Relaxed structures from a DFT study of a free-standing (100) film of 5 cation layers cut from non-polar orthorhombic (Pbcn) ZrO2; indexed on a 5.0 × 5.6 × 5.2 Å cell, bare

They can include metastable forms, forms that only their symmetry keeps from distorting, and reference structures, such as a clean host or a free molecule. Many lattices were held, and may come from another functional. Learned potentials proposed many of the starting structures, and made any amorphous part.

A film (20 O and 10 Zr atoms), relaxed in r2SCAN+rVV10:
30
Lattice="5.183 0 0 0 5.615 0 0 0 25.8" pbc="T T F"
O 0.237 0.324 7.003
O 2.829 5.245 7.003
Zr 3.907 0.946 8.06
Zr 1.315 4.621 8.059
O 5.129 2.623 8.931
O 2.537 2.942 8.93
O 2.399 0.128 9.422
O 4.991 5.437 9.422
Zr 1.254 1.686 10.309
Zr 3.845 3.878 10.309
O 3.021 2.181 11.396
O 0.429 3.384 11.397
O 0.468 0.63 11.859
O 3.06 4.936 11.859
Zr 3.908 1.042 12.897
Zr 1.317 4.525 12.896
O 2.17 0.629 13.937
O 4.761 4.939 13.937
O 4.796 2.183 14.396
O 2.205 3.385 14.395
Zr 1.378 1.687 15.484
Zr 3.969 3.881 15.485
O 0.233 0.134 16.377
O 2.824 5.435 16.377
O 2.689 2.62 16.861
O 0.097 2.949 16.862
Zr 3.904 0.948 17.738
Zr 1.312 4.624 17.74
O 2.395 0.325 18.796
O 4.986 5.248 18.797

A film (20 O and 10 Zr atoms), relaxed in r2SCAN+rVV10:
30
Lattice="5.183 0 0 0 5.615 0 0 0 26" pbc="T T F"
O 4.946 2.087 7.004
O 0.24 4.895 7.004
Zr 4.304 0.481 8.05
Zr 0.882 3.289 8.05
O 2.545 2.085 8.849
O 2.641 4.892 8.848
O 0.024 1.711 9.485
O 5.163 4.519 9.485
Zr 1.605 0.512 10.279
Zr 3.581 3.319 10.279
O 2.805 1.66 11.457
O 2.382 4.467 11.457
O 0.308 0.289 11.852
O 4.879 3.097 11.851
Zr 4.249 1.402 13
Zr 0.938 4.21 13
O 0.308 2.515 14.149
O 4.879 5.323 14.149
O 2.805 1.146 14.544
O 2.382 3.953 14.543
Zr 1.605 2.293 15.722
Zr 3.581 5.101 15.721
O 0.024 1.093 16.515
O 5.163 3.901 16.515
O 2.545 0.72 17.152
O 2.641 3.528 17.152
Zr 4.304 2.323 17.95
Zr 0.882 5.13 17.95
O 4.946 0.717 18.996
O 0.24 3.525 18.996
